Relaxed structures: P-3m1 Pr2O3(0001) on F-43m GaAs(111)B

4 cells of Pr2O3(0001) on 4 of GaAs(111)B, with [1-210] along [10-1]; the film is strained by +2.9% and +2.9% in the plane and −4.0% along its normal. The learned potential PET-MAD placed the film on the substrate, for up to three pairs of terminations. DFT then relaxed up to 6 Å on each side of the interface, with the rest of the substrate held and the rest of the film rigid, and the same atoms of each slab alone.

The interface (28 As, 28 Ga, 36 O and 24 Pr atoms), relaxed in r2SCAN+rVV10:
116
Lattice="7.9899 0 0 -3.9949 6.9194 0 0 0 51.84" pbc="T T F"
Ga 3.992 2.481 6.608
Ga -2.154 5.673 6.609
Ga 2.153 5.671 6.604
As -0.003 0.291 6.692
As -1.746 3.308 6.691
As 1.741 3.31 6.689
As 0 6.915 6.752
Ga 0.002 0.004 9.173
Ga -1.991 3.454 9.173
Ga 1.993 3.455 9.171
Ga 0.003 6.918 9.248
As 1.993 1.155 10.038
As 6.001 1.155 10.039
As 0.002 4.604 10.038
As 3.996 4.611 10.028
Ga 1.998 1.153 12.475
Ga 5.992 1.153 12.475
Ga 0 4.613 12.475
Ga 3.995 4.613 12.475
As 0 2.307 13.29
As 3.995 2.307 13.29
As -1.998 5.766 13.29
As 1.998 5.766 13.29
Ga 0 2.307 15.736
Ga 3.995 2.307 15.736
Ga -1.998 5.766 15.736
Ga 1.998 5.766 15.736
As 0 0 16.552
As 3.995 0 16.552
As -1.997 3.46 16.552
As 1.997 3.46 16.552
Ga 0 0 18.998
Ga 3.995 0 18.998
Ga -1.997 3.46 18.998
Ga 1.997 3.46 18.998
As 1.998 1.153 19.814
As 5.992 1.153 19.814
As 0 4.613 19.814
As 3.995 4.613 19.814
Ga 1.998 1.153 22.26
Ga 5.992 1.153 22.26
Ga 0 4.613 22.26
Ga 3.995 4.613 22.26
As 3.995 2.298 23.024
As -1.991 5.771 23.033
As 1.989 5.772 23.026
As -0.002 2.308 23.218
Ga 3.987 2.187 25.438
Ga 1.889 5.834 25.443
Ga -1.9 5.84 25.452
Ga -0.024 2.328 25.776
As 2.086 3.515 26.36
As 5.865 3.53 26.385
As 3.987 6.827 26.38
As 3.994 0.008 26.532
Ga 3.96 4.636 27.534
O -0.021 4.577 29.339
O 3.975 4.621 29.338
O 1.973 1.126 29.545
O 5.981 1.127 29.573
Pr -0.021 6.861 29.775
Pr -0.011 0.069 30.016
Pr -1.926 3.428 29.956
Pr 1.887 3.423 29.953
O -0.009 2.374 31.316
O 3.966 2.416 31.422
O -2.04 5.635 31.355
O 2 5.62 31.365
Pr 2.014 1.159 32.772
Pr 5.942 1.156 32.768
Pr -0.014 4.611 32.785
Pr 3.974 4.577 32.771
O 7.971 0.026 33.31
O 1.958 3.426 33.401
O 5.996 3.425 33.392
O -0.017 6.916 33.363
O 1.981 1.141 35.151
O 5.975 1.141 35.151
O -0.017 4.601 35.151
O 3.978 4.601 35.151
Pr 1.981 3.448 35.745
Pr 5.976 3.448 35.745
Pr -0.017 6.908 35.745
Pr 3.978 6.908 35.745
O -0.017 2.294 37.162
O 3.978 2.294 37.162
O -2.014 5.753 37.162
O 1.981 5.753 37.162
Pr 1.98 1.141 38.578
Pr 5.975 1.141 38.578
Pr -0.017 4.601 38.578
Pr 3.978 4.601 38.578
O 1.98 3.448 39.173
O 5.975 3.448 39.173
O -0.017 6.907 39.173
O 3.978 6.907 39.173
O 1.981 1.144 40.97
O 5.976 1.144 40.97
O -0.017 4.603 40.97
O 3.978 4.603 40.97
Pr 1.981 3.445 41.604
Pr 5.976 3.445 41.604
Pr -0.016 6.905 41.604
Pr 3.979 6.905 41.604
O -0.021 2.301 43.049
O 3.974 2.301 43.049
O -2.018 5.761 43.049
O 1.977 5.761 43.049
Pr 1.987 1.136 44.549
Pr 5.982 1.136 44.549
Pr -0.01 4.595 44.549
Pr 3.985 4.595 44.549
O 1.985 3.445 45.129
O 5.98 3.445 45.129
O -0.013 6.905 45.129
O 3.982 6.905 45.129

The strained slab of P-3m1 Pr2O3(0001) alone (36 O and 24 Pr atoms), relaxed in r2SCAN+rVV10:
60
Lattice="7.9899 0 0 -3.9949 6.9194 0 0 0 30.24" pbc="T T F"
O 2.005 1.149 7.288
O 5.973 1.145 7.276
O 3.985 4.558 7.396
O -0.01 4.577 7.536
Pr 3.99 0.025 7.921
Pr 5.962 3.39 7.947
Pr 3.987 6.914 7.903
Pr 2.011 3.395 7.951
O 3.996 2.217 9.338
O -0.013 2.149 9.367
O -2.073 5.845 9.409
O 2.053 5.848 9.404
Pr 1.972 1.113 10.797
Pr 5.999 1.115 10.798
Pr -0.01 4.621 10.777
Pr 3.988 4.641 10.789
O -1.998 3.46 11.349
O 1.98 3.459 11.343
O -0.009 6.89 11.398
O 3.987 6.9 11.447
O 1.989 1.142 13.172
O 5.984 1.142 13.172
O -0.009 4.602 13.172
O 3.986 4.602 13.172
Pr 1.989 3.449 13.766
Pr 5.984 3.449 13.766
Pr -0.009 6.909 13.766
Pr 3.986 6.909 13.766
O -0.008 2.294 15.182
O 3.986 2.294 15.182
O -2.006 5.754 15.182
O 1.989 5.754 15.182
Pr 1.989 1.142 16.599
Pr 5.984 1.142 16.599
Pr -0.009 4.602 16.599
Pr 3.986 4.602 16.599
O 1.989 3.448 17.194
O 5.984 3.448 17.194
O -0.009 6.908 17.194
O 3.986 6.908 17.194
O 1.989 1.144 18.991
O 5.984 1.144 18.991
O -0.008 4.604 18.991
O 3.987 4.604 18.991
Pr 1.99 3.446 19.625
Pr 5.985 3.446 19.625
Pr -0.008 6.905 19.625
Pr 3.987 6.905 19.625
O -0.013 2.301 21.07
O 3.982 2.301 21.07
O -2.01 5.761 21.07
O 1.985 5.761 21.07
Pr 1.995 1.136 22.569
Pr 5.99 1.136 22.569
Pr -0.002 4.596 22.569
Pr 3.993 4.596 22.569
O 1.993 3.446 23.149
O 5.988 3.446 23.149
O -0.005 6.905 23.149
O 3.99 6.905 23.149

The interface (28 As, 28 Ga, 36 O and 24 Pr atoms), relaxed in r2SCAN+rVV10:
116
Lattice="7.9899 0 0 -3.9949 6.9194 0 0 0 53.76" pbc="T T F"
As -2.003 5.761 6.825
Ga -2.003 3.704 8.383
Ga -3.782 6.794 8.392
Ga -0.223 6.79 8.394
As 5.984 1.148 8.912
Ga 1.994 3.463 9.267
As 1.994 1.129 9.531
As -0.03 4.619 9.532
As 4.017 4.624 9.535
Ga 5.992 1.155 11.629
Ga 1.997 1.166 11.953
Ga 0.011 4.606 11.953
Ga 3.985 4.607 11.956
As 0 2.307 12.687
As 3.995 2.307 12.687
As -1.998 5.766 12.687
As 1.998 5.766 12.687
Ga 0 2.307 15.134
Ga 3.995 2.307 15.134
Ga -1.998 5.766 15.134
Ga 1.998 5.766 15.134
As 0 0 15.949
As 3.995 0 15.949
As -1.997 3.46 15.949
As 1.997 3.46 15.949
Ga 0 0 18.396
Ga 3.995 0 18.396
Ga -1.997 3.46 18.396
Ga 1.997 3.46 18.396
As 1.998 1.153 19.211
As 5.992 1.153 19.211
As 0 4.613 19.211
As 3.995 4.613 19.211
Ga 1.998 1.153 21.657
Ga 5.992 1.153 21.657
Ga 0 4.613 21.657
Ga 3.995 4.613 21.657
As 0 2.307 22.473
As 3.995 2.307 22.473
As -1.998 5.766 22.473
As 1.998 5.766 22.473
Ga 3.981 2.233 24.948
Ga -0.007 2.282 24.905
Ga -1.973 5.819 24.918
Ga 1.951 5.828 24.917
As -1.991 3.487 25.65
As 1.969 3.497 25.655
As 3.986 6.915 25.685
As -0.013 6.875 25.942
Ga 2.346 3.278 28.012
Ga 5.626 3.278 28.009
Ga -0.017 0.059 28.103
Ga 3.973 0.12 28.547
As 1.852 1.278 29.145
As 6.098 1.268 29.14
As 3.988 4.689 29.086
O -0.023 5.762 29.847
Pr 1.836 5.7 31.549
Pr -1.866 5.702 31.552
Pr 3.977 2.35 31.703
O -1.927 3.402 31.792
O 1.891 3.402 31.778
O 3.979 6.731 31.783
Pr -0.018 2.117 31.864
O 2.446 0.834 32.829
O 5.508 0.831 32.827
O -0.016 5.072 32.914
O 3.972 4.369 33.278
O -0.02 2.148 34.408
Pr 2.069 3.416 34.432
Pr 5.881 3.416 34.432
Pr 3.975 6.622 34.386
Pr -0.018 6.843 34.483
O 3.976 2.243 35.146
O -2.049 5.642 35.119
O 2.01 5.641 35.121
O 1.978 3.348 36.885
O 5.973 3.348 36.885
O -0.019 6.808 36.885
O 3.976 6.808 36.885
Pr -0.019 2.195 37.48
Pr 3.976 2.195 37.48
Pr -2.017 5.655 37.48
Pr 1.978 5.655 37.48
O 1.978 1.041 38.896
O 5.973 1.041 38.896
O -0.019 4.5 38.896
O 3.976 4.5 38.896
Pr 1.978 3.348 40.313
Pr 5.973 3.348 40.313
Pr -0.019 6.808 40.313
Pr 3.976 6.808 40.313
O -0.019 2.195 40.907
O 3.976 2.195 40.907
O -2.017 5.654 40.907
O 1.978 5.654 40.907
O 1.979 3.35 42.705
O 5.974 3.35 42.705
O -0.019 6.81 42.705
O 3.976 6.81 42.705
Pr -0.018 2.192 43.338
Pr 3.977 2.192 43.338
Pr -2.016 5.652 43.338
Pr 1.979 5.652 43.338
O 1.974 1.048 44.783
O 5.969 1.048 44.783
O -0.023 4.508 44.783
O 3.972 4.508 44.783
Pr 1.985 3.342 46.283
Pr 5.98 3.342 46.283
Pr -0.013 6.802 46.283
Pr 3.982 6.802 46.283
O -0.015 2.192 46.863
O 3.98 2.192 46.863
O -2.013 5.652 46.863
O 1.982 5.652 46.863
